Relaxed structures: P-62m Yb3Si5(10-10) on I4/mmm La2O2Te(101)

2 cells of Yb3Si5(10-10) on 2 of La2O2Te(101), with [0001] along [010]; the film is strained by +0.0% and −2.0% in the plane and +0.8% along its normal. The learned potential PET-MAD placed the film on the substrate, for up to three pairs of terminations. DFT then relaxed up to 6 Å on each side of the interface, with the rest of the substrate held and the rest of the film rigid, and the same atoms of each slab alone.

The interface (20 La, 20 O, 20 Si, 10 Te and 12 Yb atoms), relaxed in r2SCAN+rVV10:
82
Lattice="4.113 0 0 0 13.7021 0 0 0 43.2" pbc="T T F"
La 0 0.404 6.596
La 2.056 7.255 6.596
O 2.056 1.404 6.733
O 0 8.255 6.733
Te 0.001 4.809 7.656
Te 2.057 11.66 7.656
O 0 1.133 8.696
O 2.057 7.984 8.696
La 2.057 2.303 8.948
La 0 9.154 8.948
La 2.056 6.239 10.331
La 0 13.09 10.331
O 2.056 0.578 10.632
O 0 7.429 10.632
Te 0 3.704 11.605
Te 2.057 10.555 11.605
O 2.057 6.821 12.586
O 0 13.672 12.586
La 2.057 1.11 12.944
La 0 7.961 12.944
La 2.057 5.063 14.188
La 0 11.914 14.188
O 0 6.203 14.547
O 2.057 13.055 14.547
Te 0 2.469 15.528
Te 2.057 9.32 15.528
O 2.057 5.586 16.509
O 0 12.437 16.509
La 0 6.726 16.868
La 2.057 13.578 16.868
La 2.057 3.829 18.112
La 0 10.68 18.112
O 0 4.969 18.471
O 2.057 11.82 18.471
Te 0 1.235 19.451
Te 2.057 8.086 19.451
O 1.994 4.313 20.453
O 0.06 11.164 20.452
La 4.048 5.478 20.786
La 2.119 12.33 20.786
La 1.946 2.583 22.118
La 0.105 9.433 22.116
O 3.996 3.725 22.436
O 2.168 10.575 22.433
Te 1.885 6.836 23.315
Te 0.167 13.686 23.315
O 1.847 3.145 24.535
O 0.2 9.995 24.534
La 3.918 4.395 24.679
La 2.244 11.242 24.677
Yb 1.317 1.587 26.108
Yb 0.711 8.441 26.116
Si 2.854 6.403 26.571
Si 3.281 13.256 26.574
Si 3.168 3.182 27.978
Si 2.964 10.032 27.976
Si 3.171 0.851 28.41
Yb 0.954 5.465 28.445
Si 2.962 7.701 28.409
Yb 1.066 12.317 28.446
Yb 1.058 2.038 30.109
Yb 0.961 8.889 30.108
Si 3.06 4.266 30.159
Si 3.073 11.117 30.159
Si 3.026 6.675 30.565
Si 3.106 13.526 30.565
Si 3.065 2.838 32.091
Yb 1.01 5.258 32.097
Si 3.065 9.689 32.091
Yb 1.01 12.109 32.097
Yb 1.008 1.725 34.089
Si 3.067 4.035 34.12
Si 3.063 6.371 34.108
Yb 1.008 8.576 34.089
Si 3.067 10.886 34.12
Si 3.063 13.222 34.108
Si 3.064 0.555 36.205
Si 3.059 2.877 36.159
Yb 1.009 5.158 36.239
Si 3.064 7.407 36.205
Si 3.059 9.728 36.159
Yb 1.009 12.009 36.239

The strained slab of P-62m Yb3Si5(10-10) alone (20 Si and 12 Yb atoms), relaxed in r2SCAN+rVV10:
32
Lattice="4.113 0 0 0 13.7021 0 0 0 24" pbc="T T F"
Si 3.056 6.47 7.157
Si 3.056 13.322 7.157
Yb 1 1.697 7.301
Yb 1 8.548 7.301
Si 3.056 3.06 8.967
Si 3.056 9.911 8.967
Yb 1 5.328 9.098
Yb 1 12.179 9.097
Si 3.056 0.694 9.188
Si 3.056 7.545 9.188
Yb 0.999 1.937 11.008
Yb 0.999 8.788 11.008
Si 3.056 4.223 11.05
Si 3.056 11.074 11.05
Si 3.056 6.575 11.338
Si 3.056 13.426 11.338
Si 3.055 2.846 12.989
Yb 1 5.266 12.995
Si 3.055 9.697 12.989
Yb 1 12.117 12.995
Yb 0.998 1.732 14.987
Si 3.057 4.043 15.018
Si 3.053 6.379 15.006
Yb 0.998 8.584 14.987
Si 3.057 10.894 15.018
Si 3.053 13.23 15.006
Si 3.054 0.563 17.102
Si 3.049 2.885 17.056
Yb 0.999 5.165 17.136
Si 3.054 7.414 17.102
Si 3.049 9.736 17.056
Yb 0.999 12.016 17.136

The interface (20 La, 20 O, 20 Si, 10 Te and 12 Yb atoms), relaxed in r2SCAN+rVV10:
82
Lattice="4.113 0 0 0 13.7021 0 0 0 44.8" pbc="T T F"
La 0 0.404 7.007
La 2.056 7.255 7.007
O 2.056 1.404 7.143
O 0 8.255 7.143
Te 0.001 4.809 8.066
Te 2.057 11.66 8.066
O 0 1.133 9.107
O 2.057 7.984 9.107
La 2.057 2.303 9.358
La 0 9.154 9.358
La 2.056 6.239 10.741
La 0 13.09 10.741
O 2.056 0.578 11.043
O 0 7.429 11.043
Te 0 3.704 12.015
Te 2.057 10.555 12.015
O 2.057 6.821 12.996
O 0 13.672 12.996
La 2.057 1.11 13.355
La 0 7.961 13.355
La 2.057 5.063 14.599
La 0 11.914 14.599
O 0 6.203 14.958
O 2.057 13.055 14.958
Te 0 2.469 15.938
Te 2.057 9.32 15.938
O 2.057 5.586 16.919
O 0 12.437 16.919
La 0 6.726 17.278
La 2.057 13.578 17.278
La 2.057 3.829 18.522
La 0 10.68 18.522
O 0 4.969 18.881
O 2.057 11.82 18.881
Te 0 1.235 19.862
Te 2.057 8.086 19.862
O 2.057 4.395 20.825
O 0.001 11.225 20.835
La 0 5.552 21.169
La 2.057 12.333 21.204
La 2.058 2.602 22.402
La 0.001 9.463 22.532
O 0.001 3.758 22.709
O 2.058 10.629 22.775
Te 0.002 0.137 23.932
Te 2.058 6.924 24.004
O 0.002 10.252 24.632
O 2.058 3.151 24.74
La 0.001 4.4 24.934
La 2.058 11.117 25.131
Yb 2.059 1.408 26.131
Yb 2.062 7.541 27.48
Si 0.006 9.808 27.559
Si 0.005 12.22 27.622
Si 0.004 3.002 27.675
Si 0.005 5.373 27.814
Yb 2.062 10.945 29.474
Si 0.005 1.738 29.597
Yb 2.062 4.083 29.564
Si 0.006 8.665 29.612
Si 0.006 13.077 29.83
Si 0.006 6.293 29.944
Si 0.005 3.126 31.506
Si 0.006 10.042 31.523
Yb 2.062 0.728 31.56
Yb 2.062 7.667 31.593
Si 0.007 6.418 33.425
Si 0.007 13.269 33.425
Si 0.006 1.883 33.495
Yb 2.062 4.195 33.452
Si 0.006 8.734 33.495
Yb 2.062 11.046 33.452
Si 0.004 3.058 35.531
Si 0.007 5.396 35.533
Si 0.004 9.909 35.531
Si 0.007 12.247 35.533
Yb 2.064 0.783 35.634
Yb 2.064 7.634 35.634
Yb 2.064 4.186 37.471
Yb 2.064 11.037 37.471
Si 0.003 6.343 37.615
Si 0.003 13.194 37.615

The strained slab of P-62m Yb3Si5(10-10) alone (20 Si and 12 Yb atoms), relaxed in r2SCAN+rVV10:
32
Lattice="4.113 0 0 0 13.7021 0 0 0 24" pbc="T T F"
Si 0.009 2.969 7.034
Si 0.009 9.82 7.034
Si 0.009 5.341 7.084
Si 0.009 12.192 7.084
Yb 2.065 0.702 7.179
Yb 2.065 7.553 7.179
Yb 2.066 4.112 9.02
Yb 2.066 10.963 9.02
Si 0.009 1.847 9.1
Si 0.009 8.698 9.1
Si 0.009 6.319 9.26
Si 0.009 13.17 9.26
Si 0.009 3.173 11.044
Si 0.009 10.024 11.044
Yb 2.066 0.772 11.091
Yb 2.066 7.623 11.091
Si 0.01 6.405 12.948
Si 0.01 13.256 12.948
Si 0.009 1.87 13.019
Yb 2.065 4.182 12.976
Si 0.009 8.721 13.019
Yb 2.065 11.033 12.976
Si 0.007 3.045 15.054
Si 0.01 5.383 15.057
Si 0.007 9.896 15.054
Si 0.01 12.234 15.057
Yb 2.067 0.771 15.157
Yb 2.067 7.622 15.157
Yb 2.068 4.173 16.994
Yb 2.068 11.024 16.994
Si 0.007 6.33 17.139
Si 0.007 13.181 17.139
